Relaxed surfaces of SiGa2S2 (P-3m1)

Miller indices refer to the conventional cell with roughly a = 3.7 Å, c = 18.5 Å. A slab's termination, or an adsorbate's site, needn't be the most stable one. Unless it was free, the lattice is the bulk crystal's, which may come from another functional.

A (0001) slab (4 Ga, 4 S and 2 Si atoms), relaxed in r2SCAN+D4 with the first 2 atoms held:
10
Lattice="3.6516 0 0 -1.8258 3.1623 0 0 0 29.3306" pbc="T T F"
S 0 2.108 14.65
Ga 1.826 1.054 15.68
S 0 2.108 6.967
Ga 0 0 8.003
Ga 0 0 10.435
S 1.826 1.054 11.468
Si 1.826 1.054 18.074
Si 0 2.108 18.935
Ga 0 2.108 21.329
S 1.826 1.054 22.362

A (01-13) slab (16 Ga, 16 S and 8 Si atoms), relaxed in r2SCAN+D4:
40
Lattice="3.6516 0 0 -1.8258 20.8564 0 0 0 26.3116" pbc="T T F"
S 0 11.039 6.824
S 1.826 3.065 7.674
Ga 0 1.651 7.796
Ga 1.826 10.83 8.068
Si 1.826 20.241 8.26
Si 0 19.788 9.537
Ga 1.826 8.997 9.713
S 1.826 12.52 9.794
Ga 1.826 3.049 10.107
S 1.826 16.408 10.112
S 0 4.424 10.525
Ga 0 17.587 10.612
Si 1.826 0.812 10.996
S 0 8.238 10.977
Ga 0 12.19 11.181
Si 0 0.554 12.386
Ga 0 10.114 12.467
S 0 14.136 12.49
Ga 0 4.501 12.908
S 0 17.891 13.008
S 1.826 5.842 13.304
Ga 1.826 19.232 13.403
S 1.826 9.597 13.822
Ga 1.826 13.619 13.844
Si 0 2.323 13.926
Ga 1.826 11.544 15.131
Si 1.826 2.065 15.315
S 1.826 15.495 15.334
Ga 1.826 6.146 15.7
S 1.826 19.309 15.787
S 0 7.326 16.2
Ga 0 20.684 16.204
S 0 11.213 16.518
Ga 0 14.737 16.598
Si 1.826 3.946 16.774
Si 0 3.493 18.051
Ga 0 12.903 18.244
Ga 0 1.226 18.515
S 0 20.668 18.637
S 1.826 12.694 19.487

A (01-13) slab (16 Ga, 16 S and 8 Si atoms), relaxed in r2SCAN+D4:
40
Lattice="3.6516 0 0 -1.8258 20.8564 0 0 0 26.3116" pbc="T T F"
S 0 11.057 6.822
S 1.826 2.979 7.661
Ga 0 1.555 7.804
Ga 1.826 10.845 8.065
Si 1.826 20.137 8.233
Si 0 19.766 9.552
Ga 1.826 9.006 9.705
S 1.826 12.531 9.796
Ga 1.826 3.007 10.086
S 1.826 16.386 10.184
S 0 4.392 10.485
Ga 0 17.585 10.654
Si 1.826 0.78 11.008
S 0 8.243 10.966
Ga 0 12.195 11.18
Si 0 0.542 12.407
Ga 0 10.113 12.46
S 0 14.134 12.498
Ga 0 4.498 12.865
S 0 17.892 13.053
S 1.826 5.841 13.258
Ga 1.826 19.235 13.447
S 1.826 9.599 13.814
Si 0 2.334 13.904
Ga 1.826 13.62 13.852
Ga 1.826 11.539 15.131
Si 1.826 2.097 15.303
S 1.826 15.49 15.345
Ga 1.826 6.148 15.658
S 1.826 19.342 15.827
S 0 7.347 16.128
Ga 0 20.726 16.226
S 0 11.202 16.516
Ga 0 14.727 16.606
Si 1.826 3.967 16.76
Si 0 3.597 18.079
Ga 0 12.888 18.247
Ga 0 1.322 18.507
S 0 20.754 18.651
S 1.826 12.677 19.489

A (10-18) slab (24 Ga, 24 S and 12 Si atoms), relaxed in r2SCAN+D4 with the first 38 atoms held:
60
Lattice="3.6516 0 0 0 31.3849 0 0 0 30.1368" pbc="T T F"
S 1.826 19.406 12.008
Ga 0 2.522 12.167
Si 1.826 6.488 12.225
Ga 0 20.867 12.217
Si 0 7.849 12.298
Ga 1.826 24.855 12.305
Ga 1.826 11.815 12.355
S 0 26.316 12.514
S 0 0.213 12.584
S 0 11.574 13.809
S 0 16.857 13.88
Ga 1.826 31.358 14.038
Si 0 3.939 14.096
Ga 1.826 18.318 14.089
Si 1.826 5.3 14.169
Ga 0 9.266 14.227
Ga 0 22.306 14.177
S 1.826 23.767 14.385
S 1.826 29.049 14.456
S 1.826 9.025 15.681
S 1.826 14.308 15.751
Ga 0 28.809 15.91
Si 1.826 1.39 15.968
Si 0 2.751 16.041
Ga 0 15.769 15.96
Ga 1.826 19.757 16.048
Ga 1.826 6.716 16.098
S 0 21.218 16.257
S 0 26.5 16.327
S 0 6.476 17.552
S 0 11.759 17.623
Ga 1.826 13.22 17.832
Ga 1.826 26.26 17.781
Si 0 30.225 17.839
Si 1.826 0.202 17.912
Ga 0 17.208 17.92
Ga 0 4.167 17.97
S 1.826 18.668 18.128
S 1.826 8.135 7.183
Ga 0 7.816 8.416
S 0 5.44 8.925
S 0 21.774 9.991
Ga 1.826 5.094 10.282
Si 1.826 10.691 10.272
Si 0 9.34 10.426
S 1.826 2.772 10.729
Ga 1.826 23.074 10.651
S 1.826 3.925 19.407
S 1.826 9.084 19.613
Ga 0 10.341 19.568
Ga 1.826 14.745 19.735
Si 0 28.771 19.742
Si 1.826 27.423 19.841
Ga 1.826 1.603 19.851
S 0 16.186 20.018
S 0 1.271 21.213
Ga 0 12.223 21.185
S 1.826 13.588 21.807
Ga 0 30.291 21.75
S 1.826 29.974 22.983

A (01-14) slab (20 Ga, 20 S and 10 Si atoms), relaxed in r2SCAN+D4 with the first 25 atoms held:
50
Lattice="3.6516 0 0 0 22.472 0 0 0 29.8648" pbc="T T F"
S 0 18.099 12.148
S 0 14.281 12.198
Si 1.826 0.951 12.349
Ga 0 10.231 12.405
Ga 1.826 19.543 12.44
Ga 0 4.709 13.615
Si 0 0.829 13.706
Ga 1.826 14.021 13.65
S 1.826 6.153 13.907
S 1.826 9.971 13.857
S 1.826 16.061 14.811
S 1.826 19.879 14.762
Si 0 2.731 14.962
Ga 1.826 12.011 15.019
Ga 0 21.323 15.054
Ga 1.826 6.489 16.229
Si 1.826 2.61 16.32
Ga 0 15.801 16.264
S 0 7.933 16.52
S 0 11.751 16.471
S 0 17.841 17.425
S 0 21.659 17.376
Si 1.826 4.511 17.576
Ga 0 13.791 17.632
Ga 1.826 0.631 17.667
S 0 10.628 6.891
Ga 1.826 10.661 8.153
S 1.826 2.63 8.724
Ga 0 1.191 8.978
S 1.826 12.545 9.617
Si 0 21.439 9.604
Ga 1.826 8.919 9.93
Ga 0 12.255 11.025
Si 1.826 21.478 10.99
Ga 1.826 2.99 11.081
S 0 8.17 11.229
S 0 4.433 11.295
Ga 1.826 17.142 18.749
Ga 0 8.533 18.825
Si 0 4.475 18.992
S 1.826 13.536 19.043
S 1.826 9.769 19.195
S 1.826 0.948 19.985
Ga 0 2.398 20.209
Si 0 6.51 20.208
Ga 1.826 15.409 20.529
Si 1.826 6.287 21.552
S 0 15.412 21.792
Ga 1.826 4.095 22.281
S 0 2.698 22.604
